Relaxed structures: P42/mnm TaO2(100) on Fm-3m PaAs(100)

6 cells of TaO2(100) on 5 of PaAs(100), with [01-1] along [001]; the film is strained by +1.0% and −2.8% in the plane and +1.0% along its normal. The learned potential PET-MAD placed the film on the substrate, for up to three pairs of terminations. DFT then relaxed up to 6 Å on each side of the interface, with the rest of the substrate held and the rest of the film rigid, and the same atoms of each slab alone.

The interface (20 As, 60 O, 20 Pa and 30 Ta atoms), relaxed in r2SCAN+rVV10:
130
Lattice="4.0782 4.0782 0 -12.2346 8.1564 0 0 0 35.84" pbc="T T F"
As -4.073 4.049 6.588
As 0.005 4.049 6.588
As -8.152 8.127 6.588
As -4.073 8.127 6.588
As -8.152 12.205 6.588
Pa -2.029 2.017 6.958
Pa -6.107 6.095 6.958
Pa -2.029 6.095 6.958
Pa -10.185 10.173 6.958
Pa -6.107 10.173 6.958
Pa -4.067 4.078 9.588
Pa 0.011 4.078 9.588
Pa -12.224 8.156 9.588
Pa -8.145 8.156 9.588
Pa -4.067 8.156 9.588
As -2.033 2.04 9.697
As -6.111 6.118 9.697
As -2.033 6.118 9.697
As -10.189 10.197 9.697
As -6.111 10.197 9.697
As -4.103 4.04 12.446
As -8.108 8.19 12.37
As 0.032 4.085 12.506
Pa -6.15 6.076 12.532
Pa -2.062 6.067 12.537
As -4.1 8.106 12.538
As -12.153 8.222 12.486
Pa -6.066 10.228 12.529
Pa -2.005 2.05 12.574
Pa -10.109 10.262 12.625
Pa -8.105 8.271 15.165
Pa -4.206 3.858 15.315
Pa 0.183 4.226 15.449
As -2.149 5.889 15.444
As -6.313 5.952 15.444
Pa -11.943 8.38 15.414
As -1.829 2.184 15.507
Pa -4.236 7.958 15.533
As -6.017 10.296 15.454
As 2.303 2.314 15.724
O -8.188 8.375 17.251
O -4.334 3.539 17.363
O 0.554 4.583 17.463
O -4.047 6.64 17.474
O -11.892 8.477 17.489
O -4.65 8.882 17.512
Ta 2.414 3.874 18.096
Ta -8.734 6.68 18.147
Ta -2.655 2.354 18.173
Ta -3.12 4.987 18.175
Ta -9.844 9.185 18.199
Ta -3.651 7.931 18.948
O -1.761 3.955 19.169
O -7.26 5.772 19.197
O -2.309 6.537 19.198
O -8.784 10.701 19.249
O -1.228 1.366 19.308
O -8.272 8.107 19.545
O -6.044 10.132 19.464
O -4.42 4.794 19.639
O 0.968 3.361 19.659
O 0.223 6.116 19.713
O -10.84 8.758 19.808
O -5.152 7.493 19.953
Ta 0.086 1.853 20.727
Ta -0.487 4.405 20.671
Ta -5.95 5.672 20.729
Ta -1.211 7.278 20.694
Ta -6.787 8.564 20.693
Ta -7.405 11.12 20.674
O 3.476 4.143 21.746
O -1.943 5.541 21.747
O -1.322 2.89 21.794
O -7.34 6.838 21.821
O -2.674 8.21 21.863
O -8.088 9.628 21.856
O -10.112 7.532 22.148
O 1.395 2.097 22.228
O -4.011 3.479 22.226
O 0.752 4.838 22.188
O -4.701 6.165 22.244
O -5.402 8.929 22.209
Ta -2.593 2.393 23.206
Ta 2.165 3.752 23.206
Ta -3.273 5.112 23.206
Ta -8.71 6.471 23.206
Ta -3.952 7.83 23.206
Ta -9.39 9.19 23.206
O -1.173 1.311 24.264
O -1.853 4.029 24.264
O -7.29 5.389 24.264
O -2.533 6.748 24.264
O -7.97 8.108 24.264
O -8.65 10.826 24.264
O 0.907 3.352 24.716
O -4.53 4.712 24.716
O 0.227 6.071 24.716
O -5.21 7.43 24.716
O -10.648 8.79 24.716
O -5.89 10.149 24.716
Ta 0.109 1.702 25.691
Ta -0.571 4.421 25.691
Ta -6.008 5.78 25.691
Ta -1.25 7.14 25.691
Ta -6.688 8.499 25.691
Ta -7.368 11.218 25.691
O -1.374 2.769 26.732
O 3.384 4.129 26.732
O -2.054 5.488 26.732
O -7.491 6.847 26.732
O -2.733 8.207 26.732
O -8.171 9.566 26.732
O 1.204 2.04 27.384
O -4.234 3.4 27.384
O 0.524 4.759 27.384
O -4.913 6.118 27.384
O -10.351 7.478 27.384
O -5.593 8.837 27.384
Ta -2.638 2.365 28.091
Ta 2.12 3.725 28.091
Ta -3.318 5.084 28.091
Ta -8.755 6.444 28.091
Ta -3.997 7.803 28.091
Ta -9.435 9.162 28.091
O -2.578 3.819 29.366
O 2.18 5.178 29.366
O -3.258 6.538 29.366
O -8.695 7.897 29.366
O -3.938 9.256 29.366
O -9.375 10.616 29.366

The strained slab of P42/mnm TaO2(100) alone (60 O and 30 Ta atoms), relaxed in r2SCAN+rVV10:
90
Lattice="4.0782 4.0782 0 -12.2346 8.1564 0 0 0 25.6" pbc="T T F"
O -9.52 8.054 6.471
O -8.546 11.831 6.59
O -3.207 3.492 6.831
O -3.922 6.431 6.808
O -4.827 9.23 6.905
O 1.224 4.65 7.007
Ta -11.085 8.49 7.476
Ta 2.258 3.12 7.792
Ta -3.173 5.069 7.938
Ta -8.895 6.876 7.858
Ta -2.521 2.111 7.982
Ta -3.997 7.952 8.009
O -0.851 1.466 8.639
O -1.723 4.059 8.787
O -7.175 5.369 8.801
O -2.418 6.767 8.761
O -7.784 8.06 8.812
O -8.613 10.835 9.001
O -4.485 4.692 9.188
O 1.03 3.408 9.319
O 0.276 6.068 9.331
O -5.187 7.372 9.31
O -10.781 8.669 9.407
O -5.853 10.144 9.358
Ta -6.678 8.519 10.349
Ta 0.167 1.791 10.407
Ta -0.464 4.336 10.384
Ta -5.956 5.667 10.384
Ta -1.208 7.183 10.398
Ta -7.318 11.061 10.456
O -1.334 2.756 11.362
O 3.496 4.184 11.384
O -1.947 5.498 11.363
O -7.378 6.781 11.385
O -2.661 8.168 11.412
O -8.093 9.431 11.435
O 1.474 2.095 11.82
O -3.978 3.448 11.822
O -4.655 6.151 11.814
O -5.345 8.844 11.839
O 0.75 4.809 11.856
O -10.147 7.522 11.899
Ta -2.563 2.365 12.876
Ta 2.195 3.724 12.876
Ta -3.243 5.083 12.876
Ta -8.68 6.443 12.876
Ta -3.922 7.802 12.876
Ta -9.36 9.162 12.876
O -1.143 1.282 13.934
O -1.823 4.001 13.934
O -7.26 5.361 13.934
O -2.502 6.72 13.934
O -7.94 8.079 13.934
O -8.62 10.798 13.934
O 0.937 3.324 14.387
O -4.5 4.683 14.387
O 0.258 6.043 14.387
O -5.18 7.402 14.387
O -10.617 8.761 14.387
O -5.86 10.121 14.387
Ta 0.139 1.674 15.361
Ta -0.54 4.393 15.361
Ta -5.978 5.752 15.361
Ta -1.22 7.112 15.361
Ta -6.658 8.471 15.361
Ta -7.337 11.19 15.361
O -1.344 2.741 16.403
O 3.414 4.1 16.403
O -2.023 5.46 16.403
O -7.461 6.819 16.403
O -2.703 8.179 16.403
O -8.141 9.538 16.403
O 1.234 2.012 17.054
O -4.203 3.371 17.054
O 0.554 4.731 17.054
O -4.883 6.09 17.054
O -10.321 7.449 17.054
O -5.563 8.809 17.054
Ta -2.608 2.337 17.761
Ta 2.15 3.697 17.761
Ta -3.288 5.056 17.761
Ta -8.725 6.415 17.761
Ta -3.967 7.775 17.761
Ta -9.405 9.134 17.761
O -2.548 3.791 19.036
O 2.21 5.15 19.036
O -3.228 6.509 19.036
O -8.665 7.869 19.036
O -3.907 9.228 19.036
O -9.345 10.588 19.036
